Relaxed structures: Ti5Si3 on CdSe(000-1)

The contact is strained to fit the semiconductor's face, in one or more orientations, and the learned potential PET-MAD chose the terminations. DFT then relaxed each cell, with the semiconductor's middle held.

A periodic cell with two interfaces (Cd20Se25Si18Ti33), relaxed in r2SCAN:
96
Lattice="6.5192 3.7639 0 -6.5192 3.7639 0 4.358 -0.0898 42.4817" pbc="T T T"
Cd 2.173 1.255 1.332
Cd 0 5.019 1.332
Cd 4.346 5.018 1.332
Se -2.173 3.764 2.212
Se 2.173 3.764 2.212
Se 6.519 3.764 2.212
Cd -2.173 3.764 4.877
Cd 2.173 3.764 4.877
Cd 6.519 3.764 4.877
Se 2.173 1.255 5.757
Se 0 5.019 5.757
Se 4.346 5.018 5.757
Cd 2.162 1.291 8.429
Cd -0.025 4.991 8.428
Cd 4.383 5.016 8.428
Se -2.247 3.739 9.406
Se 6.577 3.711 9.402
Se 2.191 3.842 9.403
Cd 2.168 6.272 10.858
Se 1.967 1.156 12.763
Se 0.216 4.883 12.768
Se 4.386 5.267 12.762
Cd 4.362 2.511 13.05
Ti 0.015 2.496 13.797
Ti 2.2 6.264 13.83
Ti 2.723 1.557 15.292
Ti 4.357 4.394 15.302
Ti -0.508 5.335 15.289
Si -2.152 3.354 15.351
Si 1.845 3.974 15.353
Si 6.886 3.975 15.356
Ti 2.187 6.281 16.442
Ti 0.025 2.519 16.45
Si 1.793 1.033 17.776
Ti 2.743 3.457 17.827
Ti 5.994 3.453 17.828
Ti -2.158 4.437 17.822
Si 0.418 4.796 17.775
Si 4.367 5.503 17.778
Ti 0.029 2.522 19.058
Ti 2.184 6.284 19.061
Ti 2.718 1.574 20.333
Si -2.153 3.324 20.345
Ti 4.364 4.388 20.337
Ti -0.505 5.337 20.332
Si 1.815 3.993 20.351
Si 6.914 3.995 20.35
Ti 0.028 2.523 21.617
Ti 2.183 6.287 21.617
Si 1.817 1.051 22.883
Ti 2.719 3.468 22.898
Ti 6.011 3.469 22.899
Ti -2.153 4.421 22.886
Si 0.394 4.815 22.882
Si 4.365 5.487 22.91
Ti 0.042 2.527 24.171
Ti 2.17 6.289 24.168
Ti 2.727 1.592 25.407
Si -2.154 3.327 25.413
Ti -0.516 5.355 25.407
Si 1.8 4.008 25.475
Si 6.93 4.008 25.474
Ti 4.366 4.393 25.459
Ti 0.01 2.527 26.732
Ti 2.201 6.292 26.732
Si 1.804 1.058 27.844
Si 0.408 4.822 27.843
Ti -2.154 4.344 27.93
Si 4.364 5.45 27.923
Ti 2.667 3.466 28.019
Ti 6.063 3.467 28.018
Ti 0.046 2.524 29.315
Ti 2.164 6.288 29.317
Se 4.366 2.366 29.581
Ti 4.365 4.545 30.435
Se -2.155 3.281 30.543
Se 1.728 4.119 30.584
Se 7 4.119 30.585
Cd 2.189 3.633 33.19
Cd 6.538 3.634 33.191
Cd -2.155 3.762 33.202
Se 4.364 4.953 33.972
Se 2.176 1.165 34.07
Se 0.032 4.929 34.07
Cd 2.185 1.165 36.725
Cd 0.012 4.929 36.725
Cd 4.358 4.929 36.725
Se -2.161 3.674 37.605
Se 2.185 3.674 37.605
Se 6.531 3.674 37.605
Cd -2.161 3.674 40.27
Cd 2.185 3.674 40.27
Cd 6.531 3.674 40.27
Se 2.185 1.165 41.149
Se 0.012 4.929 41.149
Se 4.358 4.929 41.149
